Relaxed structures from a DFT study of RhOCp adsorbed on Rh(111)

They can include metastable forms and reference structures, such as a clean host or a free molecule. Learned potentials proposed many of the starting structures, and made any amorphous part.

A slab (C5H5ORh65), relaxed in rev-vdW-DF2 with the first 32 atoms held:
76
Lattice="10.7803 0 0 -5.3901 9.336 0 0 0 25" pbc="T T F"
Rh 0 1.556 6
Rh 2.695 1.556 6
Rh 5.39 1.556 6
Rh 8.085 1.556 6
Rh -1.347 3.89 6
Rh 1.347 3.89 6
Rh 4.043 3.89 6
Rh 6.738 3.89 6
Rh -2.695 6.224 6
Rh 0 6.224 6
Rh 2.695 6.224 6
Rh 5.39 6.224 6
Rh -4.043 8.558 6
Rh -1.348 8.558 6
Rh 1.348 8.558 6
Rh 4.043 8.558 6
Rh 1.347 0.778 8.2
Rh 4.043 0.778 8.2
Rh 6.738 0.778 8.2
Rh 9.433 0.778 8.2
Rh 0 3.112 8.2
Rh 2.695 3.112 8.2
Rh 5.39 3.112 8.2
Rh 8.085 3.112 8.2
Rh -1.347 5.446 8.2
Rh 1.347 5.446 8.2
Rh 4.043 5.446 8.2
Rh 6.738 5.446 8.2
Rh -2.695 7.78 8.2
Rh 0 7.78 8.2
Rh 2.695 7.78 8.2
Rh 5.39 7.78 8.2
Rh 2.692 0.002 10.364
Rh 5.389 0.009 10.367
Rh 8.08 0.009 10.363
Rh 10.773 0.004 10.363
Rh 1.343 2.336 10.367
Rh 4.057 2.323 10.393
Rh 6.732 2.336 10.36
Rh 9.41 2.323 10.396
Rh -0.009 4.663 10.364
Rh 2.697 4.662 10.366
Rh 5.386 4.667 10.361
Rh 8.082 4.666 10.366
Rh -1.35 7.01 10.362
Rh 1.344 7.021 10.384
Rh 4.035 7.009 10.364
Rh 6.733 7.006 10.362
Rh -0.002 1.558 12.539
Rh 2.682 1.561 12.538
Rh -1.345 3.899 12.536
Rh 1.339 3.893 12.534
Rh 4.024 3.905 12.538
Rh 6.728 3.982 12.52
Rh -2.694 6.235 12.527
Rh -0.004 6.222 12.525
Rh 2.689 6.222 12.529
Rh 5.379 6.236 12.527
Rh -1.391 8.547 12.529
Rh 4.073 8.542 12.532
Rh -4.048 8.569 12.533
Rh 5.335 1.579 12.638
Rh 8.123 1.566 12.632
Rh 1.346 8.49 12.565
O 6.721 0.795 13.904
Rh 6.731 2.653 14.719
H 7.24 5.462 15.364
H 4.753 4.485 15.799
C 7.001 4.511 15.837
C 5.685 3.996 16.072
C 7.946 3.546 16.32
H -1.752 3.63 16.256
C 5.817 2.717 16.716
C 7.213 2.446 16.873
H 4.999 2.065 17.01
H 7.646 1.54 17.291

A slab (C5H5ORh65), relaxed in rev-vdW-DF2 with the first 32 atoms held:
76
Lattice="10.7803 0 0 -5.3901 9.336 0 0 0 25" pbc="T T F"
Rh 0 1.556 6
Rh 2.695 1.556 6
Rh 5.39 1.556 6
Rh 8.085 1.556 6
Rh -1.347 3.89 6
Rh 1.347 3.89 6
Rh 4.043 3.89 6
Rh 6.738 3.89 6
Rh -2.695 6.224 6
Rh 0 6.224 6
Rh 2.695 6.224 6
Rh 5.39 6.224 6
Rh -4.043 8.558 6
Rh -1.348 8.558 6
Rh 1.348 8.558 6
Rh 4.043 8.558 6
Rh 1.347 0.778 8.2
Rh 4.043 0.778 8.2
Rh 6.738 0.778 8.2
Rh 9.433 0.778 8.2
Rh 0 3.112 8.2
Rh 2.695 3.112 8.2
Rh 5.39 3.112 8.2
Rh 8.085 3.112 8.2
Rh -1.347 5.446 8.2
Rh 1.347 5.446 8.2
Rh 4.043 5.446 8.2
Rh 6.738 5.446 8.2
Rh -2.695 7.78 8.2
Rh 0 7.78 8.2
Rh 2.695 7.78 8.2
Rh 5.39 7.78 8.2
Rh -0.003 0.003 10.362
Rh 2.692 0.006 10.364
Rh 5.378 0.001 10.368
Rh 8.08 0.006 10.362
Rh -1.347 2.346 10.362
Rh 1.356 2.329 10.391
Rh 4.041 2.326 10.371
Rh 6.734 2.342 10.354
Rh -2.697 4.676 10.361
Rh 0.003 4.677 10.372
Rh 2.699 4.663 10.376
Rh 5.381 4.665 10.371
Rh -1.351 7.033 10.393
Rh 1.343 7.008 10.368
Rh 4.035 7.004 10.364
Rh 6.733 7.009 10.364
Rh 5.466 1.55 12.537
Rh -0.036 1.568 12.532
Rh 8.09 1.568 12.53
Rh -1.354 3.908 12.533
Rh 1.329 3.903 12.539
Rh 6.752 3.907 12.522
Rh -2.702 6.228 12.529
Rh 2.685 6.226 12.534
Rh 5.377 6.218 12.527
Rh -0.015 6.253 12.539
Rh -4.102 8.535 12.522
Rh 1.364 8.559 12.536
Rh 4.028 8.557 12.528
Rh 2.618 1.564 12.636
Rh 4.039 3.906 12.558
Rh -1.344 8.583 12.639
O 3.354 0.438 14.118
Rh 4.185 2.192 14.657
H 4.435 5.078 15.315
H 6.626 3.506 15.564
C 4.462 4.089 15.767
C 5.623 3.263 15.91
C 3.348 3.398 16.359
H 2.321 3.755 16.382
C 5.226 2.055 16.576
H 5.876 1.219 16.822
C 3.82 2.151 16.856
H 3.21 1.378 17.318

A slab (C5H5ORh65), relaxed in rev-vdW-DF2 with the first 32 atoms held:
76
Lattice="10.7803 0 0 -5.3901 9.336 0 0 0 25" pbc="T T F"
Rh 0 1.556 6
Rh 2.695 1.556 6
Rh 5.39 1.556 6
Rh 8.085 1.556 6
Rh -1.347 3.89 6
Rh 1.347 3.89 6
Rh 4.043 3.89 6
Rh 6.738 3.89 6
Rh -2.695 6.224 6
Rh 0 6.224 6
Rh 2.695 6.224 6
Rh 5.39 6.224 6
Rh -4.043 8.558 6
Rh -1.348 8.558 6
Rh 1.348 8.558 6
Rh 4.043 8.558 6
Rh 1.347 0.778 8.2
Rh 4.043 0.778 8.2
Rh 6.738 0.778 8.2
Rh 9.433 0.778 8.2
Rh 0 3.112 8.2
Rh 2.695 3.112 8.2
Rh 5.39 3.112 8.2
Rh 8.085 3.112 8.2
Rh -1.347 5.446 8.2
Rh 1.347 5.446 8.2
Rh 4.043 5.446 8.2
Rh 6.738 5.446 8.2
Rh -2.695 7.78 8.2
Rh 0 7.78 8.2
Rh 2.695 7.78 8.2
Rh 5.39 7.78 8.2
Rh 2.694 0.009 10.367
Rh 5.385 0.009 10.362
Rh 8.078 0.004 10.363
Rh 10.778 0.002 10.364
Rh 1.362 2.323 10.393
Rh 4.037 2.336 10.36
Rh 6.716 2.323 10.396
Rh 9.428 2.336 10.367
Rh 0.002 4.662 10.365
Rh 2.691 4.667 10.36
Rh 5.387 4.666 10.367
Rh 8.076 4.663 10.364
Rh -4.045 7.01 10.363
Rh -1.351 7.021 10.384
Rh 1.34 7.009 10.364
Rh 4.038 7.006 10.362
Rh -0.012 1.561 12.538
Rh 8.084 1.558 12.539
Rh -1.356 3.893 12.534
Rh 1.329 3.905 12.538
Rh 6.74 3.899 12.536
Rh 4.032 3.982 12.521
Rh -2.699 6.222 12.525
Rh -0.006 6.222 12.529
Rh 2.684 6.237 12.526
Rh 5.392 6.235 12.528
Rh -4.086 8.547 12.529
Rh 1.378 8.542 12.531
Rh 4.038 8.569 12.532
Rh 2.643 1.581 12.639
Rh 5.429 1.564 12.63
Rh -1.349 8.489 12.565
O 4.026 0.793 13.905
Rh 4.061 2.65 14.719
H 3.807 5.499 15.351
C 3.934 4.531 15.829
H 6.169 4.286 15.88
C 5.184 3.89 16.116
H 1.816 3.849 16.161
C 2.882 3.661 16.268
C 3.482 2.493 16.845
C 4.903 2.631 16.751
H 5.643 1.903 17.074
H 2.947 1.635 17.244

A slab (C5H5ORh65), relaxed in rev-vdW-DF2 with the first 32 atoms held:
76
Lattice="10.7803 0 0 -5.3901 9.336 0 0 0 25" pbc="T T F"
Rh 0 1.556 6
Rh 2.695 1.556 6
Rh 5.39 1.556 6
Rh 8.085 1.556 6
Rh -1.347 3.89 6
Rh 1.347 3.89 6
Rh 4.043 3.89 6
Rh 6.738 3.89 6
Rh -2.695 6.224 6
Rh 0 6.224 6
Rh 2.695 6.224 6
Rh 5.39 6.224 6
Rh -4.043 8.558 6
Rh -1.348 8.558 6
Rh 1.348 8.558 6
Rh 4.043 8.558 6
Rh 1.347 0.778 8.2
Rh 4.043 0.778 8.2
Rh 6.738 0.778 8.2
Rh 9.433 0.778 8.2
Rh 0 3.112 8.2
Rh 2.695 3.112 8.2
Rh 5.39 3.112 8.2
Rh 8.085 3.112 8.2
Rh -1.347 5.446 8.2
Rh 1.347 5.446 8.2
Rh 4.043 5.446 8.2
Rh 6.738 5.446 8.2
Rh -2.695 7.78 8.2
Rh 0 7.78 8.2
Rh 2.695 7.78 8.2
Rh 5.39 7.78 8.2
Rh 8.082 0.001 10.361
Rh 1.347 2.329 10.36
Rh 4.042 2.331 10.361
Rh 6.737 2.335 10.365
Rh 9.429 2.335 10.364
Rh -0.003 4.67 10.361
Rh 2.695 4.668 10.357
Rh 5.381 4.676 10.367
Rh 8.079 4.674 10.363
Rh -1.35 7.003 10.367
Rh 1.346 7.013 10.376
Rh 4.028 7.007 10.367
Rh 6.721 7.002 10.376
Rh -2.698 9.33 10.373
Rh 0.02 9.325 10.394
Rh 5.372 9.331 10.391
Rh 0.012 1.577 12.53
Rh 2.697 1.553 12.533
Rh 5.381 1.565 12.533
Rh 8.074 1.618 12.522
Rh -1.352 3.901 12.531
Rh 1.339 3.883 12.528
Rh 4.038 3.868 12.522
Rh 6.726 3.905 12.527
Rh -2.702 6.234 12.536
Rh -0.026 6.21 12.533
Rh 2.642 6.163 12.539
Rh -4.038 8.565 12.538
Rh -1.333 8.554 12.539
Rh 5.394 6.213 12.561
Rh 1.351 8.547 12.644
Rh 4.067 8.62 12.636
O 2.725 8.544 14.12
Rh 3.848 6.955 14.654
H 6.155 5.196 15.301
H 3.653 4.208 15.615
C 5.317 5.715 15.759
C 3.997 5.188 15.938
C 5.348 7.038 16.323
H 6.202 7.71 16.315
C 3.209 6.187 16.603
C 4.054 7.324 16.843
H 2.16 6.096 16.87
H 3.743 8.263 17.295

A slab (C5H5ORh65), relaxed in rev-vdW-DF2 with the first 32 atoms held:
76
Lattice="10.7803 0 0 -5.3901 9.336 0 0 0 25" pbc="T T F"
Rh 0 1.556 6
Rh 2.695 1.556 6
Rh 5.39 1.556 6
Rh 8.085 1.556 6
Rh -1.347 3.89 6
Rh 1.347 3.89 6
Rh 4.043 3.89 6
Rh 6.738 3.89 6
Rh -2.695 6.224 6
Rh 0 6.224 6
Rh 2.695 6.224 6
Rh 5.39 6.224 6
Rh -4.043 8.558 6
Rh -1.348 8.558 6
Rh 1.348 8.558 6
Rh 4.043 8.558 6
Rh 1.347 0.778 8.2
Rh 4.043 0.778 8.2
Rh 6.738 0.778 8.2
Rh 9.433 0.778 8.2
Rh 0 3.112 8.2
Rh 2.695 3.112 8.2
Rh 5.39 3.112 8.2
Rh 8.085 3.112 8.2
Rh -1.347 5.446 8.2
Rh 1.347 5.446 8.2
Rh 4.043 5.446 8.2
Rh 6.738 5.446 8.2
Rh -2.695 7.78 8.2
Rh 0 7.78 8.2
Rh 2.695 7.78 8.2
Rh 5.39 7.78 8.2
Rh -0.008 4.673 10.35
Rh 6.732 7.005 10.343
Rh 2.697 0.001 10.369
Rh 5.385 0 10.365
Rh 8.075 0.006 10.366
Rh 10.775 0.005 10.354
Rh -1.348 2.346 10.384
Rh 1.345 2.344 10.372
Rh 4.04 2.336 10.36
Rh 6.735 2.338 10.365
Rh -2.691 4.672 10.377
Rh 2.685 4.665 10.372
Rh 5.391 4.667 10.369
Rh -1.349 6.997 10.377
Rh 1.336 6.996 10.386
Rh 4.035 7.004 10.355
Rh 0.001 1.524 12.524
Rh 2.701 1.551 12.531
Rh 5.387 1.558 12.534
Rh 8.077 1.559 12.534
Rh 4.05 3.888 12.531
Rh 6.729 3.885 12.543
Rh 2.723 6.239 12.525
Rh 5.386 6.231 12.521
Rh -2.755 6.26 12.526
Rh -4.051 8.56 12.52
Rh -1.348 8.569 12.543
Rh 1.341 8.563 12.534
Rh 4.038 8.561 12.524
Rh -1.383 3.864 12.645
Rh 1.409 3.855 12.576
Rh 0.002 6.268 12.649
O 0.01 4.662 13.903
Rh -1.601 5.568 14.745
H -3.668 7.528 15.384
H 6.528 4.906 15.721
C -3.027 6.787 15.856
C 7.444 5.399 16.039
C -1.718 7.022 16.396
H -1.186 7.97 16.381
C -2.22 4.779 16.701
C -1.228 5.785 16.924
H -2.141 3.728 16.965
H -0.248 5.629 17.369
